Relaxed structures from a DFT study of these cases:
- the reaction RuO4 → Ru* + O* + O* + O* + O* on bare Mo(110)
- RuO4 adsorbed on bare Mo(110)

They can include metastable forms and reference structures, such as a clean host or a free molecule. Learned potentials proposed many of the starting structures, and made any amorphous part.

A slab (Mo64O4Ru), relaxed in r2SCAN+rVV10 with the first 32 atoms held:
69
Lattice="10.8912 0 0 -3.6304 10.2683 0 0 0 25" pbc="T T F"
Mo 0.908 1.284 6
Mo 3.63 1.284 6
Mo 6.353 1.284 6
Mo 9.076 1.284 6
Mo 0 3.851 6
Mo 2.723 3.851 6
Mo 5.446 3.851 6
Mo 8.168 3.851 6
Mo -0.908 6.418 6
Mo 1.815 6.418 6
Mo 4.538 6.418 6
Mo 7.261 6.418 6
Mo -1.815 8.985 6
Mo 0.908 8.985 6
Mo 3.63 8.985 6
Mo 6.353 8.985 6
Mo 0 0 8.223
Mo 2.723 0 8.223
Mo 5.446 0 8.223
Mo 8.168 0 8.223
Mo -0.908 2.567 8.223
Mo 1.815 2.567 8.223
Mo 4.538 2.567 8.223
Mo 7.261 2.567 8.223
Mo -1.815 5.134 8.223
Mo 0.908 5.134 8.223
Mo 3.63 5.134 8.223
Mo 6.353 5.134 8.223
Mo -2.723 7.701 8.223
Mo 0 7.701 8.223
Mo 2.723 7.701 8.223
Mo 5.446 7.701 8.223
Mo 3.623 1.249 10.437
Mo -0.007 3.858 10.443
Mo 5.475 3.869 10.437
Mo 1.806 6.421 10.443
Mo 0.919 1.279 10.471
Mo 6.364 1.276 10.466
Mo 9.085 1.288 10.452
Mo 2.72 3.853 10.458
Mo 8.177 3.855 10.458
Mo -0.911 6.42 10.462
Mo 4.546 6.409 10.472
Mo 7.278 6.42 10.452
Mo -1.811 8.967 10.451
Mo 0.907 8.975 10.458
Mo 3.63 8.974 10.452
Mo 6.363 8.978 10.456
Mo 4.568 2.545 12.53
Mo 1.768 2.618 12.617
Mo 9.979 2.556 12.596
Mo 0.928 5.119 12.586
Mo 9.033 5.112 12.589
Mo 3.566 5.161 12.618
Mo -2.703 7.686 12.597
Mo 0.006 7.749 12.589
Mo 2.732 7.71 12.597
Mo 5.465 7.677 12.581
Mo 4.616 10.213 12.584
Mo -3.602 10.257 12.581
Mo 2.783 0.046 12.664
Mo 7.324 2.471 12.654
Mo 6.33 5.062 12.664
Mo 1.927 10.24 12.654
O 3.137 1.789 13.932
O 4.804 4.147 13.932
O 5.799 1.675 13.962
Ru 4.493 2.599 15.283
O 4.431 2.646 16.927

A slab (Mo64O4Ru), relaxed in r2SCAN+rVV10 with the first 32 atoms held:
69
Lattice="10.8912 0 0 -3.6304 10.2683 0 0 0 25" pbc="T T F"
Mo 0.908 1.284 6
Mo 3.63 1.284 6
Mo 6.353 1.284 6
Mo 9.076 1.284 6
Mo 0 3.851 6
Mo 2.723 3.851 6
Mo 5.446 3.851 6
Mo 8.168 3.851 6
Mo -0.908 6.418 6
Mo 1.815 6.418 6
Mo 4.538 6.418 6
Mo 7.261 6.418 6
Mo -1.815 8.985 6
Mo 0.908 8.985 6
Mo 3.63 8.985 6
Mo 6.353 8.985 6
Mo 0 0 8.223
Mo 2.723 0 8.223
Mo 5.446 0 8.223
Mo 8.168 0 8.223
Mo -0.908 2.567 8.223
Mo 1.815 2.567 8.223
Mo 4.538 2.567 8.223
Mo 7.261 2.567 8.223
Mo -1.815 5.134 8.223
Mo 0.908 5.134 8.223
Mo 3.63 5.134 8.223
Mo 6.353 5.134 8.223
Mo -2.723 7.701 8.223
Mo 0 7.701 8.223
Mo 2.723 7.701 8.223
Mo 5.446 7.701 8.223
Mo 6.377 1.318 10.429
Mo 9.096 1.28 10.446
Mo 0.01 3.832 10.446
Mo 5.436 3.868 10.446
Mo -0.932 6.383 10.429
Mo 7.24 6.421 10.446
Mo 0.922 1.273 10.472
Mo 3.635 1.293 10.458
Mo 2.723 3.851 10.475
Mo 8.168 3.85 10.455
Mo 1.81 6.408 10.458
Mo 4.524 6.428 10.472
Mo -1.823 8.977 10.458
Mo 0.908 8.985 10.475
Mo 3.638 8.992 10.458
Mo 6.353 8.985 10.475
Mo 10.83 0.047 12.568
Mo 5.538 0.131 12.556
Mo 1.751 2.609 12.568
Mo 7.273 2.585 12.55
Mo 9.974 2.575 12.605
Mo 3.695 5.091 12.568
Mo 6.364 5.127 12.605
Mo 9.063 5.116 12.55
Mo -0.093 7.569 12.556
Mo 5.507 7.654 12.568
Mo 4.513 2.537 12.692
Mo 0.933 5.165 12.692
Mo -2.702 7.735 12.692
Mo 2.673 7.738 12.744
Mo -0.856 10.233 12.744
Mo 4.519 10.235 12.692
O 4.191 0.832 14.032
O 1.256 6.869 14.032
O -1.204 8.608 14.031
O 3.018 9.363 14.032
Ru 0.907 8.985 14.303

A slab (Mo64O4Ru), relaxed in r2SCAN+rVV10 with the first 32 atoms held:
69
Lattice="10.8912 0 0 -3.6304 10.2683 0 0 0 25" pbc="T T F"
Mo 0.908 1.284 6
Mo 3.63 1.284 6
Mo 6.353 1.284 6
Mo 9.076 1.284 6
Mo 0 3.851 6
Mo 2.723 3.851 6
Mo 5.446 3.851 6
Mo 8.168 3.851 6
Mo -0.908 6.418 6
Mo 1.815 6.418 6
Mo 4.538 6.418 6
Mo 7.261 6.418 6
Mo -1.815 8.985 6
Mo 0.908 8.985 6
Mo 3.63 8.985 6
Mo 6.353 8.985 6
Mo 0 0 8.223
Mo 2.723 0 8.223
Mo 5.446 0 8.223
Mo 8.168 0 8.223
Mo -0.908 2.567 8.223
Mo 1.815 2.567 8.223
Mo 4.538 2.567 8.223
Mo 7.261 2.567 8.223
Mo -1.815 5.134 8.223
Mo 0.908 5.134 8.223
Mo 3.63 5.134 8.223
Mo 6.353 5.134 8.223
Mo -2.723 7.701 8.223
Mo 0 7.701 8.223
Mo 2.723 7.701 8.223
Mo 5.446 7.701 8.223
Mo 5.414 3.808 10.434
Mo 8.2 3.828 10.42
Mo 7.291 6.462 10.435
Mo 0.917 8.978 10.449
Mo 0.907 1.284 10.466
Mo 3.636 1.255 10.453
Mo 6.342 1.271 10.46
Mo 9.061 1.277 10.453
Mo 2.722 3.825 10.458
Mo 0.001 3.867 10.452
Mo -0.9 6.432 10.46
Mo 1.83 6.418 10.468
Mo 4.517 6.433 10.464
Mo -1.786 8.989 10.453
Mo 3.635 8.97 10.468
Mo 6.378 8.994 10.457
Mo 6.438 5.074 12.386
Mo 0.014 0.003 12.569
Mo 8.19 0.033 12.574
Mo -0.859 2.533 12.573
Mo 1.815 2.552 12.569
Mo 0.884 5.103 12.574
Mo 0.011 7.677 12.584
Mo -0.874 10.244 12.573
Mo 1.841 10.265 12.584
Mo 4.535 2.6 12.727
Mo 7.292 2.565 12.668
Mo -1.803 5.103 12.667
Mo 3.555 5.07 12.722
Mo 2.71 7.708 12.661
Mo 8.135 7.695 12.729
Mo 5.48 7.792 12.723
O 7.6 4.252 13.882
O 3.953 6.842 14.025
O 4.353 3.976 14.234
O 6.781 7.402 14.234
Ru 5.591 5.671 14.408

A slab (Mo64O4Ru), relaxed in r2SCAN+rVV10 with the first 32 atoms held:
69
Lattice="10.8912 0 0 -3.6304 10.2683 0 0 0 25" pbc="T T F"
Mo 0.908 1.284 6
Mo 3.63 1.284 6
Mo 6.353 1.284 6
Mo 9.076 1.284 6
Mo 0 3.851 6
Mo 2.723 3.851 6
Mo 5.446 3.851 6
Mo 8.168 3.851 6
Mo -0.908 6.418 6
Mo 1.815 6.418 6
Mo 4.538 6.418 6
Mo 7.261 6.418 6
Mo -1.815 8.985 6
Mo 0.908 8.985 6
Mo 3.63 8.985 6
Mo 6.353 8.985 6
Mo 0 0 8.223
Mo 2.723 0 8.223
Mo 5.446 0 8.223
Mo 8.168 0 8.223
Mo -0.908 2.567 8.223
Mo 1.815 2.567 8.223
Mo 4.538 2.567 8.223
Mo 7.261 2.567 8.223
Mo -1.815 5.134 8.223
Mo 0.908 5.134 8.223
Mo 3.63 5.134 8.223
Mo 6.353 5.134 8.223
Mo -2.723 7.701 8.223
Mo 0 7.701 8.223
Mo 2.723 7.701 8.223
Mo 5.446 7.701 8.223
Mo 0.915 1.27 10.419
Mo 3.622 1.262 10.442
Mo -0.919 6.439 10.425
Mo 1.821 6.404 10.449
Mo 7.287 6.441 10.447
Mo -1.815 9.003 10.428
Mo 0.907 8.96 10.423
Mo 6.336 1.283 10.466
Mo 9.06 1.298 10.475
Mo 0.011 3.847 10.458
Mo 2.722 3.839 10.467
Mo 5.454 3.851 10.506
Mo 8.159 3.872 10.492
Mo 4.556 6.404 10.463
Mo 3.621 8.981 10.454
Mo 6.355 8.992 10.463
Mo 2.703 0.012 12.544
Mo 0.011 7.698 12.541
Mo -0.865 2.511 12.587
Mo 4.564 2.496 12.646
Mo 0.867 5.201 12.591
Mo -2.713 7.7 12.637
Mo 2.71 7.71 12.571
Mo 5.35 7.765 12.575
Mo 1.817 10.219 12.639
Mo 4.597 10.247 12.579
Mo -3.616 10.267 12.579
Mo 1.825 2.569 12.656
Mo -1.775 5.111 12.668
Mo 3.601 5.124 12.717
Mo 7.262 2.623 12.832
Mo 6.301 5.245 12.768
O 8.771 3.461 13.845
O 2.134 4.208 13.825
O 7.799 6.147 13.837
O 5.93 1.448 13.874
Ru 5.333 3.977 14.414

A slab (Mo64O4Ru), relaxed in r2SCAN+rVV10 with the first 32 atoms held:
69
Lattice="10.8912 0 0 -3.6304 10.2683 0 0 0 25" pbc="T T F"
Mo 0.908 1.284 6
Mo 3.63 1.284 6
Mo 6.353 1.284 6
Mo 9.076 1.284 6
Mo 0 3.851 6
Mo 2.723 3.851 6
Mo 5.446 3.851 6
Mo 8.168 3.851 6
Mo -0.908 6.418 6
Mo 1.815 6.418 6
Mo 4.538 6.418 6
Mo 7.261 6.418 6
Mo -1.815 8.985 6
Mo 0.908 8.985 6
Mo 3.63 8.985 6
Mo 6.353 8.985 6
Mo 0 0 8.223
Mo 2.723 0 8.223
Mo 5.446 0 8.223
Mo 8.168 0 8.223
Mo -0.908 2.567 8.223
Mo 1.815 2.567 8.223
Mo 4.538 2.567 8.223
Mo 7.261 2.567 8.223
Mo -1.815 5.134 8.223
Mo 0.908 5.134 8.223
Mo 3.63 5.134 8.223
Mo 6.353 5.134 8.223
Mo -2.723 7.701 8.223
Mo 0 7.701 8.223
Mo 2.723 7.701 8.223
Mo 5.446 7.701 8.223
Mo 0.944 1.278 10.448
Mo 3.655 1.318 10.414
Mo 0 3.85 10.446
Mo -0.944 6.423 10.449
Mo 7.236 6.383 10.414
Mo 0.891 9.017 10.448
Mo 3.631 8.985 10.446
Mo 6.37 8.952 10.448
Mo 6.376 1.279 10.457
Mo 9.112 1.258 10.461
Mo 8.18 3.83 10.457
Mo 2.711 3.871 10.457
Mo 5.445 3.851 10.457
Mo 1.779 6.443 10.461
Mo 4.515 6.422 10.457
Mo -1.815 8.985 10.471
Mo 4.56 2.598 12.535
Mo 6.331 5.103 12.535
Mo 5.472 0.002 12.563
Mo -0.9 2.558 12.571
Mo 1.808 2.592 12.563
Mo 7.278 2.555 12.577
Mo 0.9 5.143 12.572
Mo 3.613 5.146 12.577
Mo 9.083 5.109 12.563
Mo 2.711 7.705 12.572
Mo 5.419 7.7 12.563
Mo 4.549 10.264 12.571
Mo 2.83 0.152 12.742
Mo 8.06 7.549 12.741
Mo 10.877 0.01 12.874
Mo 0.014 7.691 12.876
O 2.957 0.331 14.587
O 7.933 7.368 14.586
Ru -1.816 8.984 14.597
O -0.198 7.84 14.683
O -3.435 10.129 14.682

A slab (Mo64O4Ru, net moment 0.9 μB), relaxed in r2SCAN+rVV10 with the first 32 atoms held:
69
Lattice="10.8912 0 0 -3.6304 10.2683 0 0 0 25" pbc="T T F"
Mo 0.908 1.284 6
Mo 3.63 1.284 6
Mo 6.353 1.284 6
Mo 9.076 1.284 6
Mo 0 3.851 6
Mo 2.723 3.851 6
Mo 5.446 3.851 6
Mo 8.168 3.851 6
Mo -0.908 6.418 6
Mo 1.815 6.418 6
Mo 4.538 6.418 6
Mo 7.261 6.418 6
Mo -1.815 8.985 6
Mo 0.908 8.985 6
Mo 3.63 8.985 6
Mo 6.353 8.985 6
Mo 0 0 8.223
Mo 2.723 0 8.223
Mo 5.446 0 8.223
Mo 8.168 0 8.223
Mo -0.908 2.567 8.223
Mo 1.815 2.567 8.223
Mo 4.538 2.567 8.223
Mo 7.261 2.567 8.223
Mo -1.815 5.134 8.223
Mo 0.908 5.134 8.223
Mo 3.63 5.134 8.223
Mo 6.353 5.134 8.223
Mo -2.723 7.701 8.223
Mo 0 7.701 8.223
Mo 2.723 7.701 8.223
Mo 5.446 7.701 8.223
Mo 0.945 1.277 10.448
Mo 3.655 1.319 10.413
Mo 0 3.85 10.446
Mo -0.946 6.424 10.448
Mo 7.236 6.382 10.413
Mo 0.889 9.018 10.448
Mo 3.63 8.985 10.446
Mo 6.372 8.951 10.448
Mo 6.377 1.279 10.458
Mo 9.115 1.256 10.461
Mo 8.18 3.829 10.458
Mo 2.711 3.872 10.458
Mo 5.446 3.851 10.455
Mo 1.777 6.445 10.461
Mo 4.514 6.422 10.458
Mo -1.815 8.985 10.476
Mo 4.561 2.6 12.533
Mo 6.33 5.101 12.533
Mo 5.475 0.003 12.563
Mo -0.897 2.557 12.571
Mo 1.808 2.596 12.564
Mo 7.279 2.554 12.576
Mo 0.897 5.145 12.571
Mo 3.612 5.147 12.576
Mo 9.084 5.106 12.564
Mo 2.709 7.708 12.571
Mo 5.416 7.699 12.563
Mo 4.552 10.262 12.571
Mo 2.839 0.164 12.744
Mo 8.052 7.537 12.745
Mo -0.001 0.001 12.876
Mo 0.002 7.7 12.876
O 2.96 0.334 14.594
O 7.933 7.368 14.594
Ru -1.815 8.985 14.598
O -0.191 7.837 14.688
O -3.439 10.133 14.688

A slab (Mo64O4Ru), relaxed in r2SCAN+rVV10 with the first 32 atoms held:
69
Lattice="10.8912 0 0 -3.6304 10.2683 0 0 0 25" pbc="T T F"
Mo 0.908 1.284 6
Mo 3.63 1.284 6
Mo 6.353 1.284 6
Mo 9.076 1.284 6
Mo 0 3.851 6
Mo 2.723 3.851 6
Mo 5.446 3.851 6
Mo 8.168 3.851 6
Mo -0.908 6.418 6
Mo 1.815 6.418 6
Mo 4.538 6.418 6
Mo 7.261 6.418 6
Mo -1.815 8.985 6
Mo 0.908 8.985 6
Mo 3.63 8.985 6
Mo 6.353 8.985 6
Mo 0 0 8.223
Mo 2.723 0 8.223
Mo 5.446 0 8.223
Mo 8.168 0 8.223
Mo -0.908 2.567 8.223
Mo 1.815 2.567 8.223
Mo 4.538 2.567 8.223
Mo 7.261 2.567 8.223
Mo -1.815 5.134 8.223
Mo 0.908 5.134 8.223
Mo 3.63 5.134 8.223
Mo 6.353 5.134 8.223
Mo -2.723 7.701 8.223
Mo 0 7.701 8.223
Mo 2.723 7.701 8.223
Mo 5.446 7.701 8.223
Mo 0.909 1.262 10.416
Mo 3.613 1.255 10.431
Mo 2.712 3.845 10.446
Mo 8.179 3.856 10.446
Mo -0.909 6.44 10.416
Mo 7.279 6.446 10.432
Mo 6.335 1.289 10.486
Mo 9.06 1.292 10.475
Mo 0 3.851 10.468
Mo 5.445 3.85 10.481
Mo 1.831 6.409 10.475
Mo 4.556 6.412 10.487
Mo -1.815 8.985 10.451
Mo 0.92 8.975 10.452
Mo 3.63 8.984 10.478
Mo 6.341 8.995 10.452
Mo 2.693 0.032 12.555
Mo -0.875 2.486 12.58
Mo 4.486 2.478 12.586
Mo 1.829 2.568 12.643
Mo 9.062 5.132 12.646
Mo 0.874 5.215 12.581
Mo 6.404 5.223 12.585
Mo -2.693 7.67 12.554
Mo -0.002 7.712 12.592
Mo 2.639 7.789 12.582
Mo 4.62 10.18 12.582
Mo 7.261 10.257 12.591
Mo 5.486 0.012 12.697
Mo 5.406 7.689 12.698
Mo 7.254 2.634 12.795
Mo 3.636 5.066 12.795
O 8.775 3.489 13.826
O 2.115 4.211 13.825
O 5.821 1.749 14.008
O 5.069 5.95 14.008
Ru 5.445 3.85 14.357

A slab (Mo64O4Ru), relaxed in r2SCAN+rVV10 with the first 32 atoms held:
69
Lattice="10.8912 0 0 -3.6304 10.2683 0 0 0 25" pbc="T T F"
Mo 0.908 1.284 6
Mo 3.63 1.284 6
Mo 6.353 1.284 6
Mo 9.076 1.284 6
Mo 0 3.851 6
Mo 2.723 3.851 6
Mo 5.446 3.851 6
Mo 8.168 3.851 6
Mo -0.908 6.418 6
Mo 1.815 6.418 6
Mo 4.538 6.418 6
Mo 7.261 6.418 6
Mo -1.815 8.985 6
Mo 0.908 8.985 6
Mo 3.63 8.985 6
Mo 6.353 8.985 6
Mo 0 0 8.223
Mo 2.723 0 8.223
Mo 5.446 0 8.223
Mo 8.168 0 8.223
Mo -0.908 2.567 8.223
Mo 1.815 2.567 8.223
Mo 4.538 2.567 8.223
Mo 7.261 2.567 8.223
Mo -1.815 5.134 8.223
Mo 0.908 5.134 8.223
Mo 3.63 5.134 8.223
Mo 6.353 5.134 8.223
Mo -2.723 7.701 8.223
Mo 0 7.701 8.223
Mo 2.723 7.701 8.223
Mo 5.446 7.701 8.223
Mo 2.724 3.862 10.446
Mo 5.466 3.877 10.431
Mo -0.929 6.412 10.416
Mo 4.559 6.423 10.416
Mo -1.836 8.959 10.431
Mo 0.906 8.973 10.446
Mo 0.919 1.268 10.486
Mo 3.63 1.283 10.481
Mo 6.341 1.299 10.486
Mo 9.076 1.284 10.478
Mo 0.013 3.839 10.475
Mo 8.182 3.842 10.452
Mo 1.815 6.418 10.469
Mo 7.261 6.418 10.451
Mo 3.617 8.996 10.475
Mo 6.34 8.993 10.452
Mo 4.604 2.645 12.584
Mo 9.872 2.616 12.582
Mo 0.819 5.138 12.58
Mo 3.634 5.121 12.644
Mo 9.065 5.132 12.591
Mo 6.313 5.152 12.555
Mo -2.684 7.684 12.554
Mo -0.003 7.715 12.644
Mo 2.811 7.697 12.581
Mo 5.456 7.704 12.592
Mo -0.974 10.191 12.584
Mo 4.649 10.219 12.582
Mo -0.003 0.04 12.696
Mo 7.263 2.525 12.697
Mo 1.882 2.584 12.795
Mo 1.749 10.252 12.795
O 2.18 4.304 13.825
O 1.45 8.532 13.825
O 1.525 0.938 14.007
O 5.735 1.629 14.008
Ru 3.63 1.284 14.357

A slab (Mo64O4Ru), relaxed in r2SCAN+rVV10 with the first 32 atoms held:
69
Lattice="10.8912 0 0 -3.6304 10.2683 0 0 0 25" pbc="T T F"
Mo 0.908 1.284 6
Mo 3.63 1.284 6
Mo 6.353 1.284 6
Mo 9.076 1.284 6
Mo 0 3.851 6
Mo 2.723 3.851 6
Mo 5.446 3.851 6
Mo 8.168 3.851 6
Mo -0.908 6.418 6
Mo 1.815 6.418 6
Mo 4.538 6.418 6
Mo 7.261 6.418 6
Mo -1.815 8.985 6
Mo 0.908 8.985 6
Mo 3.63 8.985 6
Mo 6.353 8.985 6
Mo 0 0 8.223
Mo 2.723 0 8.223
Mo 5.446 0 8.223
Mo 8.168 0 8.223
Mo -0.908 2.567 8.223
Mo 1.815 2.567 8.223
Mo 4.538 2.567 8.223
Mo 7.261 2.567 8.223
Mo -1.815 5.134 8.223
Mo 0.908 5.134 8.223
Mo 3.63 5.134 8.223
Mo 6.353 5.134 8.223
Mo -2.723 7.701 8.223
Mo 0 7.701 8.223
Mo 2.723 7.701 8.223
Mo 5.446 7.701 8.223
Mo 0.92 1.264 10.428
Mo -0.924 6.436 10.421
Mo 1.799 6.417 10.442
Mo 7.286 6.423 10.421
Mo 0.892 8.958 10.429
Mo 3.629 1.277 10.458
Mo 6.354 1.282 10.483
Mo 9.066 1.3 10.471
Mo 0.007 3.85 10.468
Mo 2.734 3.846 10.473
Mo 5.461 3.857 10.492
Mo 8.175 3.878 10.453
Mo 4.551 6.422 10.453
Mo -1.82 8.99 10.455
Mo 3.618 8.979 10.47
Mo 6.345 8.995 10.462
Mo 0.003 0.017 12.573
Mo 2.705 0.027 12.591
Mo 5.356 0.006 12.637
Mo -0.82 2.513 12.588
Mo 9.035 5.125 12.627
Mo 0.856 5.225 12.58
Mo 5.502 7.646 12.587
Mo -0.006 7.696 12.564
Mo 2.704 7.731 12.643
Mo 8.158 7.66 12.57
Mo 4.634 2.521 12.708
Mo 1.842 2.591 12.654
Mo 3.568 5.146 12.668
Mo 6.252 5.15 12.663
Mo 4.536 10.248 12.72
Mo 7.349 2.486 12.797
O 8.776 3.508 13.814
O 2.122 4.224 13.803
O 4.922 4.188 13.847
O 4.164 8.544 13.804
Ru 6.323 1.152 14.436
